Relaxed point defects in As2NaCu5S8 (Pm)

Each is one defect in a periodic cell, named by the atoms that it adds and removes. Nearby atoms may have rearranged, and its site needn't be the most stable one. Unless it was free, the lattice is the bulk crystal's, which may come from another functional.

S in place of one Cu atom (As8Cu19Na4S33, charge +1), loosely relaxed in r2SCAN:
64
Lattice="-6.4313 -7.685 6.1787 6.4313 -7.685 -6.1787 6.4331 -7.685 6.2029" pbc="T T T"
S 4.869 -7.666 -4.018
Cu 4.423 -5.658 -3.071
Cu 4.177 -9.575 -3.014
S 1.236 -3.838 -0.994
S 1.173 -11.527 -0.898
S 7.595 -11.525 -0.864
S 4.306 -13.446 -0.789
S 10.757 -13.36 -0.817
S 4.313 -9.607 -0.792
S 4.338 -5.773 -0.826
S 1.017 -7.678 -0.413
Cu 2.213 -5.657 -0.066
As 5.282 -15.366 0.01
As 11.694 -15.264 0.01
Cu 2.151 -13.38 -0.025
Cu 8.606 -13.363 -0.047
Cu 5.457 -11.536 0
Cu 2.156 -9.67 -0.038
As 5.287 -7.683 -0.004
S 2.262 -17.489 2.235
S 8.569 -17.47 2.235
S 4.868 -15.383 2.171
S 8.74 -13.254 2.229
S 2.283 -9.812 2.243
S -1.528 -7.704 2.169
S 4.873 -7.665 2.157
S 2.261 -5.566 2.225
S 2.29 -13.238 2.254
S -0.902 -11.526 2.259
S 5.542 -11.526 2.292
S -1.223 -3.849 2.48
Na 0.941 -15.358 3.029
As 1.194 -11.526 3.019
As 7.702 -11.521 3.019
Cu 4.406 -17.399 3.114
Na 7.349 -15.306 3.129
Cu 4.446 -13.344 3.119
Cu -2.008 -9.706 3.114
Cu 4.44 -9.702 3.093
Na 0.968 -7.691 3.071
Cu 4.401 -5.653 3.107
As 1.226 -3.845 3.058
Cu -2.262 -5.807 3.165
S 4.187 -13.755 5.291
S 1.192 -11.528 5.286
S 4.179 -9.288 5.268
S 4.327 -17.369 5.366
S -2.097 -9.59 5.36
S 1.006 -15.414 5.71
S 1.005 -7.643 5.744
S -5.424 -7.687 5.787
Cu 2.177 -17.371 6.131
Cu 2.108 -13.426 6.133
Cu -0.954 -11.524 6.105
Cu -4.221 -9.71 6.124
Cu 2.117 -9.641 6.135
Cu 5.49 -19.21 6.155
As 5.28 -15.476 6.195
S 5.029 -11.537 6.769
S 2.312 -17.474 8.404
S 2.128 -13.296 8.415
S -0.966 -11.526 8.397
As 1.105 -11.536 9.215
Na 0.905 -15.45 9.331

S in place of one As atom (As7Cu20Na4S33, charge +1), relaxed in r2SCAN:
64
Lattice="-6.4313 -7.685 6.1787 6.4313 -7.685 -6.1787 6.4331 -7.685 6.2029" pbc="T T T"
S 4.892 -7.673 -3.999
Cu 4.394 -9.695 -3.069
Cu 4.412 -5.593 -3.095
S 1.113 -11.529 -0.927
S 7.565 -11.528 -0.889
S 1.112 -3.842 -0.888
S 4.323 -13.456 -0.814
S 10.728 -13.46 -0.79
S 4.323 -9.6 -0.816
S 4.293 -5.792 -0.82
S 1.005 -7.676 -0.446
Cu 2.153 -13.397 -0.133
Cu 2.153 -9.662 -0.132
Cu 2.152 -5.685 -0.05
As 5.257 -15.373 0.032
As 11.699 -15.359 0.037
Cu 8.572 -13.379 -0.034
Cu 5.438 -11.528 -0.032
As 5.255 -7.683 0.034
S 2.243 -13.148 2.145
S 2.244 -9.91 2.145
S 4.788 -15.35 2.19
S -0.839 -11.528 2.224
S -1.537 -7.698 2.182
S 4.785 -7.708 2.19
S -0.946 -3.843 2.249
S 2.224 -17.485 2.256
S 8.696 -17.48 2.292
S 8.715 -13.244 2.271
S 5.514 -11.529 2.261
S 2.224 -5.572 2.255
S 1.261 -11.528 2.876
As 7.609 -11.528 3.048
As 1.146 -3.844 3.024
Cu 4.355 -17.39 3.127
Na 0.975 -15.303 3.123
Na 7.313 -15.348 3.054
Cu 4.347 -13.332 3.14
Cu -2.019 -9.777 3.082
Cu 4.347 -9.727 3.14
Na 0.977 -7.756 3.124
Cu -2.039 -5.676 3.111
Cu 4.356 -5.668 3.127
S 4.296 -17.28 5.387
S 4.283 -13.47 5.396
S -2.139 -9.58 5.357
S 4.282 -9.587 5.396
S 1.046 -11.527 5.475
S -5.428 -7.695 5.732
S 0.993 -15.361 5.812
S 0.993 -7.694 5.812
Cu 2.14 -17.359 6.145
Cu 5.424 -11.529 6.146
Cu -4.278 -9.685 6.129
Cu 5.429 -19.212 6.172
As 5.27 -15.384 6.218
Cu 2.146 -13.284 6.176
Cu -1.042 -11.527 6.197
Cu 2.145 -9.771 6.176
S 2.283 -17.497 8.45
S 2.264 -13.262 8.471
S -0.963 -11.529 8.472
Na 0.879 -15.394 9.233
As 1.158 -11.529 9.194

Na in place of one S atom (As8Cu20Na5S31, charge +1), loosely relaxed in r2SCAN:
64
Lattice="-6.4313 -7.685 6.1787 6.4313 -7.685 -6.1787 6.4331 -7.685 6.2029" pbc="T T T"
S 4.816 -7.657 -3.98
Cu 4.378 -9.687 -3.031
Cu 4.354 -5.645 -3.023
S 4.364 -13.552 -0.866
S 1.171 -3.966 -0.867
S 10.759 -13.423 -0.765
S 1.169 -11.608 -0.842
S 7.559 -11.56 -0.844
S 4.25 -9.624 -0.777
S 4.31 -5.824 -0.773
S 0.972 -7.772 -0.277
Cu 2.264 -13.42 0.01
Cu 8.592 -13.415 -0.03
Cu 5.387 -11.568 -0.041
Cu 2.099 -9.756 0.026
Cu 2.154 -5.816 0.018
As 11.738 -15.285 0.078
As 5.222 -7.754 0.055
Cu 4.378 -13.201 1.89
S 4.991 -15.377 2.097
S -1.693 -7.727 2.126
S 4.854 -7.653 2.225
S 2.273 -17.487 2.282
S 8.686 -17.491 2.304
S 8.649 -13.315 2.264
S -0.942 -11.556 2.25
S 5.515 -11.373 2.271
S 2.277 -9.903 2.293
S 2.276 -5.567 2.302
S -0.896 -3.794 2.289
S 2.204 -13.371 2.363
Na 0.851 -7.732 2.817
As 7.627 -11.565 3.039
Cu -2.007 -5.665 3.004
Cu 4.402 -17.337 3.133
As 1.125 -11.576 3.053
Cu -2.017 -9.75 3.149
As 1.214 -3.848 3.078
Na 0.831 -15.475 3.152
Cu 4.349 -9.617 3.197
Cu 4.401 -5.622 3.163
Na 7.395 -15.409 3.289
Na 3.972 -12.678 4.792
S 4.346 -17.332 5.392
S 1.263 -11.54 5.36
S -2.102 -9.732 5.386
S 4.325 -9.517 5.427
S 1.062 -7.722 5.573
S 0.979 -15.505 5.813
S -5.388 -7.711 5.788
As 5.154 -15.312 6.137
As -1.072 -7.812 6.103
Cu 5.458 -19.192 6.159
Cu 2.227 -17.467 6.201
Cu -0.904 -11.628 6.173
Cu -4.302 -9.758 6.165
Cu 2.153 -9.619 6.216
Cu 1.395 -13.425 6.446
Cu 5.864 -10.83 6.376
S 2.3 -17.54 8.477
S 2.224 -13.257 8.505
S -0.929 -11.501 8.481
Na 0.934 -15.435 9.308
As 1.154 -11.517 9.278

Na in place of one S atom (As8Cu20Na5S31, charge -1), loosely relaxed in r2SCAN:
64
Lattice="-6.4313 -7.685 6.1787 6.4313 -7.685 -6.1787 6.4331 -7.685 6.2029" pbc="T T T"
S 4.89 -7.647 -3.94
Cu 4.392 -9.681 -3.02
Cu 4.356 -5.618 -3.034
S 1.086 -3.998 -0.851
S 4.323 -13.174 -0.837
S 1.079 -11.594 -0.826
S 7.67 -11.546 -0.819
S 4.294 -9.82 -0.769
S 4.345 -5.597 -0.78
S 10.714 -13.449 -0.74
S 1.046 -7.776 -0.307
Cu 8.506 -13.484 -0.003
Cu 2.197 -13.443 -0.048
Cu 5.546 -11.514 0.004
Cu 2.147 -9.782 -0.002
As 5.062 -7.742 -0.04
Cu 2.2 -5.8 0
As 11.795 -15.282 0.086
Cu 4.409 -13.233 1.717
S 4.959 -15.409 2.006
S -0.934 -11.56 2.186
S -1.597 -7.713 2.225
S 4.776 -7.655 2.188
S 2.269 -17.473 2.276
S 8.68 -17.476 2.338
S 2.222 -13.377 2.319
S 8.63 -13.314 2.28
S 5.513 -11.393 2.314
S 2.282 -9.943 2.27
S 2.277 -5.533 2.29
S -0.902 -3.783 2.267
Na 0.968 -7.742 2.896
As 1.117 -11.61 3.044
As 7.594 -19.2 3.136
Cu 4.389 -17.338 3.141
As 7.62 -11.556 3.066
Cu -2.007 -5.63 3.051
As 1.201 -3.827 3.084
Na 7.302 -15.405 3.233
Cu -1.988 -9.79 3.164
Cu 4.328 -9.617 3.212
Cu 4.382 -5.633 3.192
Na 0.894 -15.456 3.259
Na 4.011 -12.718 4.648
S 4.329 -17.262 5.409
S 1.38 -11.57 5.397
S -2.062 -10.029 5.411
S 4.288 -9.469 5.445
S 0.992 -7.751 5.604
S -5.307 -7.748 5.7
S 0.905 -15.494 5.895
As -1.27 -7.848 5.925
Cu 5.357 -19.196 6.099
Cu -4.269 -9.816 6.15
Cu 2.207 -17.393 6.241
As 5.229 -15.299 6.213
Cu -0.747 -11.675 6.251
Cu 2.086 -9.609 6.26
Cu 5.806 -10.806 6.363
Cu 1.385 -13.436 6.492
S 2.31 -17.533 8.509
S 2.239 -13.254 8.532
S -0.912 -11.513 8.514
Na 0.858 -15.429 9.188

Na in place of one S atom (As8Cu20Na5S31, charge -3), loosely relaxed in r2SCAN:
64
Lattice="-6.4313 -7.685 6.1787 6.4313 -7.685 -6.1787 6.4331 -7.685 6.2029" pbc="T T T"
S 4.754 -7.664 -4.043
Cu 4.398 -9.677 -3.022
Cu 4.385 -5.673 -3.014
S 4.309 -13.105 -0.877
S 1.104 -11.554 -0.8
S 7.686 -11.53 -0.805
S 4.274 -9.718 -0.763
S 4.297 -5.713 -0.768
S 1.265 -3.888 -0.825
S 10.75 -13.285 -0.719
S 0.988 -7.727 -0.498
Cu 5.56 -11.448 -0.066
Cu 2.098 -9.671 -0.056
Cu 2.249 -13.357 0.028
Cu 8.591 -13.45 0.017
As 5.126 -7.74 0.014
Cu 2.15 -5.826 -0.017
Cu 4.415 -13.222 1.641
S 4.919 -15.4 2.019
S -0.979 -11.572 2.204
S 5.545 -11.388 2.213
S 2.184 -9.854 2.215
S -1.463 -7.701 2.232
S 8.698 -17.586 2.349
S 2.31 -17.521 2.321
S 8.681 -13.215 2.294
S 4.906 -7.691 2.274
S 2.273 -5.578 2.266
S -0.882 -3.777 2.275
S 2.239 -13.265 2.392
Na 0.815 -15.431 2.901
Na 7.377 -15.402 2.99
Cu -2.041 -5.634 3.024
As 1.069 -11.529 3.08
As 7.616 -11.494 3.079
Cu 4.272 -9.688 3.138
As 1.217 -3.864 3.105
As 7.56 -19.262 3.151
Cu 4.422 -17.331 3.193
Cu -2.003 -9.744 3.161
Na 1.018 -7.7 3.165
Cu 4.377 -5.671 3.211
Na 3.889 -12.791 4.645
S 4.141 -10.167 5.311
S 1.188 -11.606 5.43
S -2.018 -9.954 5.426
S 4.362 -17.183 5.454
S 0.908 -15.508 5.654
S 1.112 -7.774 5.811
As -1.19 -7.843 5.945
S -5.259 -7.656 5.971
As 5.252 -7.672 6.114
Cu 5.406 -19.107 6.152
Cu 2.214 -17.34 6.226
As 5.217 -15.191 6.192
Cu -4.188 -9.697 6.203
Cu -0.888 -11.72 6.265
Cu 5.831 -11.044 6.344
Cu 2.135 -9.721 6.27
Cu 1.361 -13.512 6.463
S 2.286 -17.443 8.498
S 2.184 -13.346 8.518
S -0.951 -11.514 8.522
Na 0.896 -15.443 9.561

Na in place of one As atom (As7Cu20Na5S32, charge -2, atomic moments summing to 1.7 μB), loosely relaxed in r2SCAN:
64
Lattice="-6.4313 -7.685 6.1787 6.4313 -7.685 -6.1787 6.4331 -7.685 6.2029" pbc="T T T"
S 4.92 -7.682 -3.951
Cu 4.377 -9.691 -3.029
Cu 4.377 -5.674 -3.029
S 4.287 -13.292 -0.956
S 7.55 -11.586 -0.867
S 1.127 -11.498 -0.865
S 1.127 -3.865 -0.865
S 10.831 -13.413 -0.845
S 4.298 -9.595 -0.778
S 4.298 -5.768 -0.779
S 1.046 -7.681 -0.623
Cu 8.683 -13.427 -0.103
Cu 2.219 -13.337 -0.144
Cu 5.389 -11.537 -0.126
Cu 2.102 -9.619 -0.03
As 5.292 -7.681 -0.024
Cu 2.102 -5.744 -0.03
As 11.727 -15.367 0.052
Na 4.998 -15.368 0.533
S -1.547 -7.68 1.909
S 2.295 -17.635 2.177
S 8.74 -17.61 2.233
S 2.296 -13.099 2.177
S 8.74 -13.123 2.232
S 5.483 -11.527 2.213
S 4.977 -7.682 2.161
S -0.936 -11.526 2.268
S 2.149 -9.635 2.293
S 2.149 -5.729 2.292
S -0.936 -3.839 2.268
Na 7.478 -15.367 2.792
Na 1.11 -15.367 2.859
As 7.585 -11.469 3.026
As 1.15 -11.443 3.022
Cu -2.101 -9.612 2.986
Cu -2.103 -5.75 2.988
As 1.151 -3.921 3.023
Cu 4.338 -9.703 3.056
Cu 4.338 -5.662 3.057
Cu 4.292 -17.531 3.229
S 4.868 -15.367 3.23
Cu 4.291 -13.203 3.229
Na 0.592 -7.68 3.514
S -2.145 -9.758 5.221
S 1.12 -11.462 5.311
S 4.4 -9.636 5.333
S 4.252 -17.568 5.483
S 4.252 -13.166 5.484
S 1.033 -15.366 5.585
As 5.213 -15.368 5.78
S -5.301 -7.681 5.911
Cu -4.213 -9.711 6.035
Cu 2.077 -17.359 6.093
Cu 2.077 -13.374 6.094
Cu -1.042 -11.511 6.053
Cu 2.252 -9.62 6.076
S 1.171 -7.681 6.075
Cu 5.486 -19.298 6.207
Cu 5.486 -11.435 6.208
S 2.162 -17.399 8.39
S 2.161 -13.338 8.392
S -0.948 -11.522 8.393
As 1.155 -11.58 9.204
Na 0.947 -15.372 9.491

Na in place of one As atom (As7Cu20Na5S32, charge -1, atomic moments summing to 0.8 μB), loosely relaxed in r2SCAN:
64
Lattice="-6.4313 -7.685 6.1787 6.4313 -7.685 -6.1787 6.4331 -7.685 6.2029" pbc="T T T"
S 4.949 -7.682 -3.95
Cu 4.387 -9.685 -3.039
Cu 4.388 -5.678 -3.04
S 4.295 -13.292 -0.954
S 7.552 -11.601 -0.876
S 1.128 -11.495 -0.872
S 1.128 -3.869 -0.871
S 10.837 -13.431 -0.846
S 4.291 -9.593 -0.788
S 4.291 -5.77 -0.789
S 1.039 -7.682 -0.608
Cu 2.224 -13.339 -0.17
Cu 8.689 -13.446 -0.106
Cu 5.389 -11.521 -0.144
Cu 2.102 -9.619 -0.028
As 5.29 -7.682 -0.019
Cu 2.102 -5.745 -0.028
As 11.75 -15.367 0.057
Na 4.971 -15.367 0.567
S -1.576 -7.681 1.916
S 2.295 -17.633 2.165
S 8.746 -17.592 2.23
S 2.295 -13.102 2.165
S 8.746 -13.138 2.229
S 5.489 -11.539 2.203
S 4.94 -7.682 2.158
S -0.935 -11.52 2.264
S 2.153 -9.634 2.3
S 2.152 -5.73 2.299
S -0.935 -3.843 2.263
Na 7.458 -15.366 2.81
Na 1.138 -15.369 2.898
As 7.59 -11.482 3.018
As 1.155 -11.445 3.011
Cu -2.095 -9.615 2.998
Cu -2.094 -5.748 2.999
As 1.155 -3.919 3.012
Cu 4.349 -9.719 3.051
Cu 4.348 -5.646 3.051
Cu 4.285 -17.542 3.24
Cu 4.285 -13.192 3.239
S 4.839 -15.367 3.273
Na 0.588 -7.681 3.516
S -2.137 -9.757 5.224
S 1.121 -11.447 5.301
S 4.405 -9.617 5.333
S 4.246 -17.574 5.488
S 4.246 -13.161 5.487
S 1.035 -15.366 5.618
As 5.212 -15.368 5.787
S -5.295 -7.682 5.888
Cu -1.043 -11.527 6.036
Cu -4.208 -9.71 6.009
Cu 2.074 -17.376 6.106
Cu 2.074 -13.356 6.106
Cu 2.257 -9.601 6.073
S 1.142 -7.681 6.083
Cu 5.49 -19.304 6.2
Cu 5.489 -11.43 6.199
S 2.164 -17.405 8.404
S 2.164 -13.331 8.405
S -0.943 -11.511 8.383
As 1.16 -11.566 9.194
Na 0.917 -15.368 9.463

Na in place of one As atom (As7Cu20Na5S32, charge -3, atomic moments summing to 0.9 μB), relaxed in r2SCAN:
64
Lattice="-6.4313 -7.685 6.1787 6.4313 -7.685 -6.1787 6.4331 -7.685 6.2029" pbc="T T T"
S 4.952 -7.682 -3.971
Cu 4.358 -9.67 -3.033
Cu 4.358 -5.694 -3.032
S 4.187 -13.144 -0.95
S 10.841 -13.22 -0.836
S 7.539 -11.58 -0.841
S 1.144 -11.481 -0.811
S 4.307 -9.576 -0.771
S 4.307 -5.788 -0.771
S 1.145 -3.883 -0.811
S 0.957 -7.682 -0.661
Cu 8.719 -13.386 -0.083
Cu 5.398 -11.509 -0.085
Cu 2.096 -9.577 -0.054
Cu 2.096 -5.787 -0.055
Na 5.081 -15.37 0.022
Cu 2.168 -13.331 -0.029
As 5.304 -7.681 -0.006
S -1.46 -7.682 2.132
S 5.499 -11.546 2.232
S 4.985 -7.682 2.198
S 2.304 -17.651 2.274
S 8.704 -17.557 2.268
S 8.704 -13.175 2.267
S 2.303 -13.083 2.274
S -0.959 -11.53 2.288
S 2.181 -9.655 2.26
S 2.181 -5.708 2.259
S -0.958 -3.834 2.288
S 4.571 -15.367 2.541
Na 7.196 -15.365 2.706
Na 1.137 -15.367 2.811
As 7.591 -11.479 3.048
As 1.136 -11.426 3.037
Cu -2.148 -9.668 3.03
Cu -2.147 -5.696 3.031
As 1.136 -3.938 3.039
Cu 4.366 -9.721 3.076
Cu 4.365 -5.643 3.076
Cu 4.395 -17.454 3.243
Cu 4.394 -13.28 3.243
Na 0.841 -7.68 3.485
S -2.246 -9.907 5.227
S 1.108 -11.468 5.336
S 4.41 -9.828 5.342
S 4.304 -17.529 5.485
S 4.303 -13.204 5.484
S 1.05 -15.367 5.57
S -5.341 -7.682 5.924
S 1.284 -7.681 6.041
Cu 2.106 -17.349 6.055
As 5.161 -15.367 6.076
Cu 2.106 -13.384 6.055
Cu -1.032 -11.54 6.093
Cu 2.287 -9.662 6.096
Cu 5.538 -19.217 6.25
Cu 5.538 -11.516 6.249
Cu -4.263 -9.718 6.151
As 5.203 -7.682 6.156
S 2.157 -17.417 8.353
S 2.157 -13.316 8.352
S -0.933 -11.504 8.411
As 1.16 -11.569 9.226
Na 0.981 -15.365 9.507

Cu in place of one S atom (As8Cu21Na4S31, charge +1), loosely relaxed in r2SCAN:
64
Lattice="-6.4313 -7.685 6.1787 6.4313 -7.685 -6.1787 6.4331 -7.685 6.2029" pbc="T T T"
S 4.776 -7.685 -3.93
Cu 4.381 -9.72 -3.028
Cu 4.381 -5.651 -3.028
S 4.27 -13.469 -0.873
S 1.132 -11.545 -0.927
S 7.507 -11.526 -0.908
S 1.129 -3.825 -0.927
S 10.728 -13.474 -0.804
S 4.332 -9.544 -0.792
S 4.332 -5.826 -0.792
S 1.056 -7.685 -0.601
Cu 5.356 -11.515 -0.082
Cu 2.152 -9.669 -0.107
Cu 2.152 -5.699 -0.107
Cu 2.149 -13.349 -0.023
Cu 8.571 -13.336 -0.034
As 5.453 -7.685 0.026
As 11.667 -15.37 0.116
S 4.907 -15.37 2.139
S -1.451 -7.685 2.111
S 4.769 -7.686 2.142
S 8.716 -17.683 2.229
S 8.716 -13.058 2.229
S -0.977 -11.514 2.232
S 5.432 -11.509 2.214
S 2.233 -9.841 2.179
S 2.234 -5.529 2.18
S -0.977 -3.857 2.232
S 2.167 -17.422 2.291
S 2.166 -13.319 2.29
Na 7.521 -15.37 2.845
Cu 4.34 -17.395 3.007
Cu 4.338 -13.346 3.009
As 1.131 -11.531 2.986
As 7.506 -11.42 2.993
Cu -2.091 -9.647 3.027
Cu -2.089 -5.723 3.028
As 1.131 -3.839 2.986
Cu 4.338 -9.698 3.112
Na 1.033 -7.685 3.117
Cu 4.339 -5.674 3.112
Na 0.846 -15.371 3.489
S 4.386 -17.264 5.262
S 4.383 -13.476 5.263
S 1.077 -11.528 5.271
S -2.163 -9.586 5.306
S 4.296 -9.582 5.374
S 1.011 -7.685 5.791
S -5.443 -7.686 5.973
Cu 5.443 -19.231 6.128
As 5.35 -15.37 6.14
Cu -1.076 -11.539 6.095
Cu 5.441 -11.511 6.129
Cu 2.14 -9.718 6.145
Cu 2.431 -17.693 6.179
Cu 2.427 -13.049 6.179
Cu -4.283 -9.707 6.156
As -1.187 -7.685 6.153
Cu 1.37 -15.366 6.956
S 2.143 -17.231 8.328
S 2.144 -13.51 8.33
S -0.999 -11.548 8.392
As 1.075 -11.635 9.172
Na 0.631 -15.373 9.652

Cu in place of one S atom (As8Cu21Na4S31, charge -1), relaxed in r2SCAN:
64
Lattice="-6.4313 -7.685 6.1787 6.4313 -7.685 -6.1787 6.4331 -7.685 6.2029" pbc="T T T"
S 4.845 -7.683 -3.917
Cu 4.347 -9.71 -3.021
Cu 4.346 -5.658 -3.02
S 4.23 -13.478 -0.879
S 7.462 -11.516 -0.908
S 10.741 -13.327 -0.804
S 1.167 -11.521 -0.821
S 4.302 -9.533 -0.78
S 4.299 -5.836 -0.78
S 1.165 -3.853 -0.817
S 1.068 -7.688 -0.608
Cu 8.578 -13.322 -0.055
Cu 5.303 -11.529 -0.134
Cu 2.119 -9.634 -0.059
Cu 2.116 -5.741 -0.058
Cu 2.108 -13.372 0.018
As 5.444 -7.684 0.044
As 11.61 -15.371 0.074
S -1.31 -7.684 2.111
S 8.697 -17.687 2.225
S 4.894 -15.372 2.156
S 8.698 -13.05 2.224
S 5.452 -11.515 2.158
S 2.238 -9.857 2.205
S 4.749 -7.685 2.171
S 2.239 -5.515 2.205
S 2.151 -17.412 2.32
S 2.15 -13.329 2.319
S -1.008 -11.501 2.27
S -1.007 -3.868 2.273
Na 7.532 -15.368 2.857
Cu 4.361 -17.422 2.992
Cu 4.358 -13.323 2.993
As 1.102 -11.535 2.997
As 7.522 -11.376 3.022
Cu -2.142 -9.581 3.018
Cu -2.143 -5.787 3.02
As 1.105 -3.836 2.997
Cu 4.361 -9.736 3.115
Cu 4.361 -5.637 3.116
Na 1.117 -7.686 3.152
Na 0.851 -15.37 3.545
S 4.449 -17.437 5.245
S 4.444 -13.305 5.244
S 1.031 -11.537 5.271
S -2.202 -9.578 5.297
S 4.309 -9.729 5.374
S 1.046 -7.684 5.817
S -5.458 -7.687 5.931
Cu -1.129 -11.526 6.041
Cu 2.455 -17.693 6.098
As 5.315 -15.369 6.08
Cu 2.452 -13.045 6.101
Cu 2.145 -9.732 6.124
Cu 5.495 -19.236 6.186
Cu 5.491 -11.507 6.186
Cu -4.322 -9.688 6.199
As -1.182 -7.686 6.154
Cu 1.402 -15.368 6.866
S 2.153 -17.181 8.224
S 2.152 -13.555 8.231
S -0.979 -11.544 8.335
As 1.091 -11.677 9.199
Na 0.66 -15.372 9.6

Cu in place of one S atom (As8Cu21Na4S31, charge -3), loosely relaxed in r2SCAN:
64
Lattice="-6.4313 -7.685 6.1787 6.4313 -7.685 -6.1787 6.4331 -7.685 6.2029" pbc="T T T"
S 4.817 -7.636 -4.017
Cu 4.371 -9.667 -3.056
Cu 4.379 -5.639 -3.012
S 4.298 -13.178 -0.866
S 1.131 -11.491 -0.865
S 1.328 -3.817 -0.858
S 7.656 -11.559 -0.832
S 4.247 -9.7 -0.792
S 4.252 -5.693 -0.769
S 10.828 -13.317 -0.721
S 0.904 -7.628 -0.481
Cu 5.511 -11.468 -0.101
Cu 2.064 -9.587 -0.068
Cu 8.65 -13.447 -0.022
Cu 2.199 -13.319 -0.012
As 5.179 -7.736 0.04
Cu 2.12 -5.771 0
S 5.001 -15.38 2.122
S -1.574 -7.628 2.135
S -0.961 -11.518 2.245
S 5.567 -11.48 2.155
S 2.191 -9.814 2.21
S 2.305 -17.489 2.271
S 8.697 -17.55 2.255
S 2.191 -13.268 2.301
S 8.716 -13.211 2.259
S 4.895 -7.758 2.321
S 2.276 -5.576 2.279
S -0.865 -3.77 2.268
Cu 4.374 -13.284 2.597
Na 0.851 -15.416 3.008
Na 7.471 -15.373 3.048
As 7.623 -11.508 3.046
As 1.097 -11.513 3.061
Cu 4.319 -9.826 3.125
Cu -2.028 -9.671 3.132
Na 0.906 -7.683 3.092
Cu -2.051 -5.598 3.062
As 1.232 -3.839 3.077
Cu 4.418 -17.34 3.153
Cu 4.4 -5.714 3.203
S 4.035 -10.766 5.174
S 4.339 -17.197 5.397
Cu 4.177 -13.01 5.372
S 0.943 -11.621 5.375
S -2.081 -9.767 5.395
S 1.002 -15.495 5.695
S 1.259 -7.803 5.751
S -5.388 -7.594 5.867
As -1.086 -7.7 6.031
As 5.1 -15.137 6.108
As 5.177 -7.725 6.117
Cu 5.469 -19.101 6.177
Cu 2.221 -17.397 6.194
Cu -1.098 -11.608 6.25
Cu 2.143 -9.859 6.155
Cu -4.245 -9.568 6.155
Cu 1.66 -13.474 6.29
Cu 5.833 -11.231 6.296
S 2.215 -13.281 8.445
S 2.278 -17.458 8.463
S -0.982 -11.536 8.507
As 1.131 -11.533 9.252
Na 0.948 -15.393 9.426

Cu in place of one As atom (As7Cu21Na4S32, charge -4, atomic moments summing to 1.7 μB), loosely relaxed in r2SCAN:
64
Lattice="-6.4313 -7.685 6.1787 6.4313 -7.685 -6.1787 6.4331 -7.685 6.2029" pbc="T T T"
S 4.944 -7.682 -3.937
Cu 4.323 -9.693 -3.021
Cu 4.322 -5.671 -3.021
S 4.33 -13.489 -0.85
S 10.79 -13.205 -0.816
S 7.521 -11.574 -0.843
S 1.175 -11.544 -0.819
S 4.243 -9.706 -0.773
S 4.242 -5.657 -0.773
S 1.175 -3.818 -0.818
S 0.983 -7.681 -0.628
Cu 8.657 -13.403 -0.08
Cu 5.354 -11.602 -0.131
Cu 5.295 -15.366 0.043
Cu 2.225 -13.378 -0.044
Cu 2.075 -9.616 -0.034
As 5.325 -7.682 -0.018
Cu 2.075 -5.745 -0.033
S -1.546 -7.682 2.085
S 4.666 -15.367 2.249
S 5.489 -11.538 2.216
S 4.99 -7.682 2.226
S 2.306 -17.635 2.257
S 8.68 -17.538 2.257
S 8.679 -13.196 2.256
S 2.306 -13.101 2.258
S -0.975 -11.515 2.278
S 2.157 -9.659 2.283
S 2.158 -5.703 2.283
S -0.975 -3.849 2.278
Na 7.222 -15.368 2.786
Na 1.112 -15.369 2.878
As 7.568 -11.498 3.049
As 1.125 -11.447 3.042
As 1.125 -3.918 3.042
Cu -2.112 -9.677 3.099
Cu 4.349 -9.717 3.09
Cu -2.112 -5.687 3.1
Cu 4.349 -5.646 3.091
Cu 4.411 -17.377 3.175
Cu 4.411 -13.357 3.175
Na 0.719 -7.681 3.459
S 1.091 -11.474 5.335
S -2.1 -9.559 5.328
S 4.329 -17.487 5.424
S 4.329 -13.246 5.425
S 4.358 -9.843 5.362
S 1.144 -15.367 5.604
S -5.365 -7.681 5.904
Cu -1.077 -11.447 6.047
S 1.125 -7.682 6.029
Cu 2.14 -17.379 6.095
As 5.182 -15.366 6.067
Cu 2.14 -13.355 6.095
Cu -4.206 -9.669 6.134
Cu 2.226 -9.646 6.1
Cu 5.537 -19.202 6.23
Cu 5.536 -11.531 6.23
As 5.184 -7.682 6.169
S 2.194 -17.456 8.394
S 2.194 -13.28 8.395
S -0.943 -11.511 8.395
As 1.137 -11.552 9.226
Na 1.001 -15.369 9.468

Cu in place of one As atom (As7Cu21Na4S32, charge -2, atomic moments summing to 1.7 μB), relaxed in r2SCAN:
64
Lattice="-6.4313 -7.685 6.1787 6.4313 -7.685 -6.1787 6.4331 -7.685 6.2029" pbc="T T T"
S 4.918 -7.682 -3.969
Cu 4.359 -9.681 -3.023
Cu 4.359 -5.683 -3.023
S 7.515 -11.571 -0.852
S 4.318 -13.449 -0.816
S 10.786 -13.255 -0.821
S 1.147 -11.512 -0.841
S 4.289 -9.593 -0.766
S 4.289 -5.77 -0.766
S 1.147 -3.851 -0.841
S 0.958 -7.682 -0.62
Cu 8.651 -13.41 -0.068
Cu 2.199 -13.344 -0.062
Cu 5.36 -11.571 -0.104
Cu 5.282 -15.367 0.014
Cu 2.092 -9.605 -0.049
As 5.298 -7.681 0.027
Cu 2.092 -5.759 -0.049
S -1.537 -7.682 2.128
S 4.657 -15.366 2.212
S 5.501 -11.532 2.236
S 4.985 -7.682 2.224
S 2.288 -17.626 2.251
S 8.7 -17.531 2.28
S 8.7 -13.204 2.28
S 2.288 -13.11 2.252
S -0.958 -11.516 2.291
S 2.172 -9.664 2.268
S 2.172 -5.698 2.269
S -0.959 -3.848 2.291
Na 7.219 -15.366 2.795
Na 1.074 -15.369 2.852
As 7.588 -11.498 3.039
As 1.143 -11.442 3.037
As 1.141 -3.922 3.039
Cu 4.41 -17.369 3.145
Cu 4.41 -13.364 3.145
Cu -2.115 -9.686 3.124
Cu 4.346 -9.718 3.092
Cu -2.114 -5.679 3.124
Cu 4.346 -5.645 3.092
Na 0.77 -7.681 3.439
S 1.085 -11.477 5.325
S 4.319 -17.434 5.397
S 4.319 -13.3 5.397
S 4.355 -9.793 5.358
S -2.113 -9.6 5.363
S 1.04 -15.367 5.625
S -5.326 -7.681 5.904
S 1.096 -7.682 6.034
Cu 2.134 -17.362 6.076
As 5.197 -15.366 6.13
Cu 2.134 -13.371 6.076
Cu -1.07 -11.477 6.075
Cu -4.232 -9.704 6.116
Cu 2.22 -9.639 6.111
Cu 5.492 -19.191 6.221
Cu 5.492 -11.542 6.221
As 5.227 -7.682 6.178
S 2.206 -17.454 8.391
S 2.206 -13.28 8.391
S -0.93 -11.516 8.416
As 1.157 -11.552 9.217
Na 1.018 -15.367 9.476
